Relaxed surfaces of Hf3Sn7O20 (P2/m)

Miller indices refer to the conventional cell with roughly a = 23.9 Å, b = 3.2 Å, c = 4.8 Å, beta = 90.0°. A slab's termination, or an adsorbate's site, needn't be the most stable one. Unless it was free, the lattice is the bulk crystal's, which may come from another functional.

A (501) slab (12 Hf, 80 O and 28 Sn atoms), relaxed in r2SCAN:
120
Lattice="3.206 0 0 0 33.8621 0 0 0 27.8736" pbc="T T F"
O 0 20.358 7.385
O 0 0.008 7.515
O 0 6.758 7.484
O 0 13.504 7.458
O 0 27.141 7.463
Hf 1.603 20.331 8.509
Sn 1.603 6.763 8.647
Hf 1.603 13.551 8.584
Sn 1.603 27.125 8.624
Sn 1.603 0.013 8.678
O 1.603 8.887 8.748
O 1.603 11.397 8.733
O 1.603 15.679 8.685
O 1.603 18.214 8.7
O 1.603 22.479 8.693
O 1.603 24.999 8.717
O 1.603 2.137 8.776
O 1.603 4.64 8.767
O 1.603 29.249 8.778
O 1.603 31.752 8.792
Sn 0 10.142 9.028
Hf 0 16.937 9.031
Sn 0 23.743 9.011
Sn 0 3.39 9.057
Sn 0 30.501 9.073
O 0 20.346 10.047
O 0 0.018 10.13
O 0 6.766 10.099
O 0 13.543 10.093
O 0 27.125 10.079
O 0 3.395 11.046
O 0 10.145 11.017
O 0 16.909 10.973
O 0 23.737 10.989
O 0 30.514 11.064
Hf 0 20.33 12.032
Sn 0 6.772 12.122
Sn 0 13.511 12.09
Sn 0 27.145 12.096
Sn 0 0.028 12.153
O 1.603 5.451 12.234
O 1.603 8.092 12.222
O 1.603 12.191 12.227
O 1.603 14.855 12.212
O 1.603 18.972 12.172
O 1.603 21.659 12.22
O 1.603 25.824 12.218
O 1.603 28.466 12.237
O 1.603 1.348 12.251
O 1.603 32.568 12.266
Sn 1.603 3.401 12.39
Sn 1.603 10.144 12.363
Hf 1.603 16.915 12.404
Hf 1.603 23.735 12.392
Sn 1.603 30.519 12.41
O 0 10.139 13.633
O 0 23.757 13.645
O 0 3.405 13.66
O 0 16.92 13.659
O 0 30.499 13.682
O 0 0.042 14.241
O 0 6.777 14.214
O 0 13.544 14.191
O 0 20.287 14.228
O 0 27.123 14.214
Sn 1.603 0.037 15.511
Sn 1.603 6.781 15.484
Sn 1.603 13.525 15.463
Hf 1.603 20.308 15.482
Hf 1.603 27.129 15.469
O 1.603 4.73 15.64
O 1.603 8.833 15.623
O 1.603 11.475 15.607
O 1.603 15.577 15.636
O 1.603 31.853 15.646
O 1.603 2.089 15.652
Sn 0 10.153 15.721
O 1.603 18.22 15.656
O 1.603 22.384 15.653
O 1.603 25.072 15.701
O 1.603 29.189 15.662
Sn 0 3.41 15.751
Sn 0 16.899 15.777
Hf 0 23.713 15.841
Sn 0 30.532 15.784
O 0 6.786 16.827
O 0 13.529 16.81
O 0 0.036 16.857
O 0 20.307 16.885
O 0 27.135 16.9
O 0 10.163 17.743
O 0 3.415 17.774
O 0 16.918 17.795
O 0 23.698 17.826
O 0 30.501 17.781
Sn 0 0.04 18.846
Sn 0 6.792 18.817
Sn 0 13.543 18.801
Hf 0 27.106 18.843
Sn 0 20.3 18.863
O 1.603 1.294 19.126
O 1.603 5.542 19.106
O 1.603 8.045 19.097
O 1.603 12.292 19.082
O 1.603 14.794 19.096
O 1.603 32.646 19.141
Sn 1.603 3.418 19.226
Sn 1.603 10.168 19.195
Sn 1.603 16.918 19.25
O 1.603 19.045 19.157
O 1.603 21.565 19.18
O 1.603 25.83 19.174
O 1.603 28.364 19.189
Hf 1.603 30.492 19.29
Hf 1.603 23.713 19.365
O 0 3.424 20.389
O 0 10.174 20.358
O 0 16.903 20.41
O 0 30.54 20.415
O 0 23.686 20.489

A (50-1) slab (12 Hf, 80 O and 28 Sn atoms), relaxed in r2SCAN:
120
Lattice="3.206 0 0 0 33.8065 0 0 0 27.8936" pbc="T T F"
O 1.603 0.016 7.395
O 1.603 26.989 7.383
O 1.603 6.811 7.482
O 1.603 13.534 7.511
O 1.603 20.271 7.498
Hf 0 0 8.52
Sn 0 27.035 8.538
Sn 0 6.765 8.642
O 0 2.123 8.736
O 0 4.651 8.749
Sn 0 13.521 8.673
Sn 0 20.276 8.658
O 0 24.912 8.747
O 0 29.137 8.719
O 0 31.674 8.683
O 0 8.893 8.785
O 0 11.397 8.768
O 0 15.646 8.796
O 0 18.15 8.778
O 0 22.403 8.759
Sn 1.603 23.657 9.041
Hf 1.603 30.415 9.028
Hf 1.603 3.391 9.056
Sn 1.603 10.142 9.053
Sn 1.603 16.899 9.071
O 1.603 27.027 10.039
O 1.603 6.761 10.104
O 1.603 13.516 10.126
O 1.603 20.27 10.113
O 1.603 33.797 10.069
O 1.603 3.405 11.01
O 1.603 10.15 11.046
O 1.603 23.64 11.03
O 1.603 30.438 10.971
O 1.603 16.898 11.063
Hf 1.603 27.018 12.041
Hf 1.603 0.025 12.055
Sn 1.603 6.775 12.122
Sn 1.603 13.518 12.148
Sn 1.603 20.262 12.134
O 0 1.375 12.208
O 0 5.442 12.226
O 0 8.09 12.237
O 0 25.693 12.222
O 0 28.359 12.18
O 0 32.493 12.22
O 0 12.199 12.257
O 0 14.841 12.256
O 0 18.943 12.255
O 0 21.578 12.255
Sn 0 3.406 12.405
Sn 0 10.145 12.386
Sn 0 16.891 12.406
Sn 0 23.634 12.39
Hf 0 30.431 12.413
O 1.603 3.409 13.659
O 1.603 10.137 13.656
O 1.603 16.897 13.679
O 1.603 23.644 13.655
O 1.603 30.402 13.654
O 1.603 0.016 14.238
O 1.603 6.762 14.215
O 1.603 13.523 14.238
O 1.603 20.251 14.234
O 1.603 27.064 14.24
Sn 0 0.025 15.503
Sn 0 6.768 15.488
Sn 0 13.514 15.508
Sn 0 20.254 15.489
Hf 0 27.035 15.481
O 0 2.081 15.639
O 0 4.716 15.639
O 0 8.818 15.638
O 0 11.461 15.637
Sn 1.603 10.141 15.745
O 0 15.569 15.656
O 0 18.217 15.668
O 0 22.284 15.685
O 0 24.972 15.674
O 0 29.107 15.714
O 0 31.773 15.672
Sn 1.603 3.397 15.759
Sn 1.603 16.884 15.772
Hf 1.603 23.634 15.839
Hf 1.603 30.447 15.853
O 1.603 6.761 16.831
O 1.603 13.509 16.848
O 1.603 0.019 16.864
O 1.603 20.254 16.883
O 1.603 27.028 16.923
O 1.603 3.389 17.78
O 1.603 10.144 17.767
O 1.603 16.899 17.789
O 1.603 23.669 17.825
O 1.603 30.438 17.855
Sn 1.603 6.761 18.823
Sn 1.603 13.517 18.84
Hf 1.603 20.268 18.837
Sn 1.603 0.002 18.852
Hf 1.603 27.051 18.866
O 0 1.256 19.134
O 0 5.51 19.116
O 0 8.013 19.097
O 0 12.262 19.126
O 0 14.766 19.109
O 0 19.008 19.145
O 0 32.554 19.147
Sn 0 3.384 19.235
Sn 0 10.138 19.221
O 0 21.536 19.157
O 0 25.791 19.211
O 0 28.328 19.175
Sn 0 16.894 19.252
Hf 0 23.66 19.373
Sn 0 30.431 19.355
O 1.603 3.388 20.396
O 1.603 10.125 20.383
O 1.603 16.848 20.412
O 1.603 23.643 20.498
O 1.603 30.476 20.511

A (100) slab (3 Hf, 20 O and 7 Sn atoms), relaxed in r2SCAN with the first 20 atoms held:
30
Lattice="3.206 0 0 0 4.7861 0 0 0 38.4068" pbc="T T F"
O 0 3.294 11.724
O 1.603 0.901 12.238
Sn 0 4.767 13.165
O 1.603 3.847 14.093
O 0 1.454 14.605
Sn 1.603 2.373 15.533
O 0 3.291 16.465
O 1.603 0.905 16.974
Sn 0 4.765 17.902
O 1.603 3.834 18.836
O 0 1.415 19.375
Hf 1.603 2.359 20.314
O 0 3.303 21.247
O 1.603 0.916 21.825
Hf 0 4.747 22.756
O 1.603 3.792 23.687
O 0 1.405 24.265
Hf 1.603 2.349 25.197
O 0 3.293 26.136
O 1.603 0.874 26.676
O 1.603 0.637 7.366
Sn 0 0.044 8.403
O 1.603 3.724 9.271
O 0 1.411 9.898
Sn 1.603 2.372 10.798
Sn 0 4.728 27.608
O 1.603 3.762 28.51
O 0 1.296 29.131
Sn 1.603 2.398 30.006
O 0 2.985 31.045

A (001) slab (9 Hf, 60 O and 21 Sn atoms), relaxed in r2SCAN with the first 40 atoms held:
90
Lattice="3.206 0 0 0 23.9182 0 0 0 28.865" pbc="T T F"
O 0 1.522 11.793
O 0 6.305 11.774
O 0 11.045 11.769
O 0 15.78 11.759
O 0 20.551 11.791
O 1.603 3.934 12.32
O 1.603 8.677 12.325
O 1.603 13.414 12.317
O 1.603 18.151 12.305
O 1.603 23.001 12.286
Hf 0 0.016 13.239
Sn 0 4.87 13.25
Sn 0 9.607 13.244
Sn 0 14.343 13.235
Sn 0 19.08 13.229
O 1.603 0.948 14.193
O 1.603 5.799 14.174
O 1.603 10.535 14.162
O 1.603 15.273 14.154
O 1.603 20.015 14.159
O 0 3.399 14.688
O 0 8.169 14.719
O 0 12.904 14.71
O 0 17.645 14.705
O 0 22.427 14.686
Hf 1.603 2.461 15.634
Sn 1.603 7.242 15.64
Sn 1.603 11.979 15.633
Sn 1.603 16.715 15.625
Hf 1.603 21.497 15.631
O 0 15.788 16.546
O 0 1.53 16.579
O 0 6.312 16.56
O 0 11.053 16.555
O 0 20.559 16.577
O 1.603 3.942 17.106
O 1.603 8.684 17.111
O 1.603 13.422 17.103
O 1.603 18.159 17.091
O 1.603 23.009 17.072
O 1.603 4.211 7.397
O 1.603 8.934 7.411
O 1.603 13.668 7.403
O 1.603 18.399 7.389
O 1.603 23.238 7.451
Sn 0 4.802 8.439
Sn 0 9.531 8.446
Sn 0 14.267 8.435
Sn 0 19.003 8.419
Hf 0 23.812 8.45
O 1.603 1.072 9.322
O 1.603 5.909 9.307
O 1.603 10.649 9.302
O 1.603 15.386 9.291
O 1.603 20.123 9.303
O 0 3.435 9.927
O 0 22.443 9.909
O 0 8.205 9.971
O 0 12.944 9.964
O 0 17.686 9.956
Hf 1.603 2.444 10.829
Sn 1.603 16.705 10.84
Sn 1.603 7.229 10.861
Sn 1.603 11.968 10.852
Hf 1.603 21.48 10.856
Hf 0 0.011 18.034
Sn 0 4.875 18.041
Sn 0 9.609 18.024
Sn 0 14.345 18.016
Sn 0 19.082 18.002
O 1.603 5.878 18.909
O 1.603 10.598 18.903
O 1.603 15.331 18.896
O 1.603 20.06 18.929
O 1.603 1.004 18.962
O 0 22.581 19.549
O 0 3.555 19.56
O 0 8.313 19.591
O 0 13.039 19.574
O 0 17.772 19.553
Hf 1.603 2.375 20.409
Sn 1.603 7.186 20.438
Sn 1.603 11.918 20.43
Sn 1.603 16.656 20.418
Hf 1.603 21.394 20.416
O 0 1.807 21.412
O 0 20.807 21.402
O 0 6.588 21.475
O 0 11.329 21.469
O 0 16.067 21.454
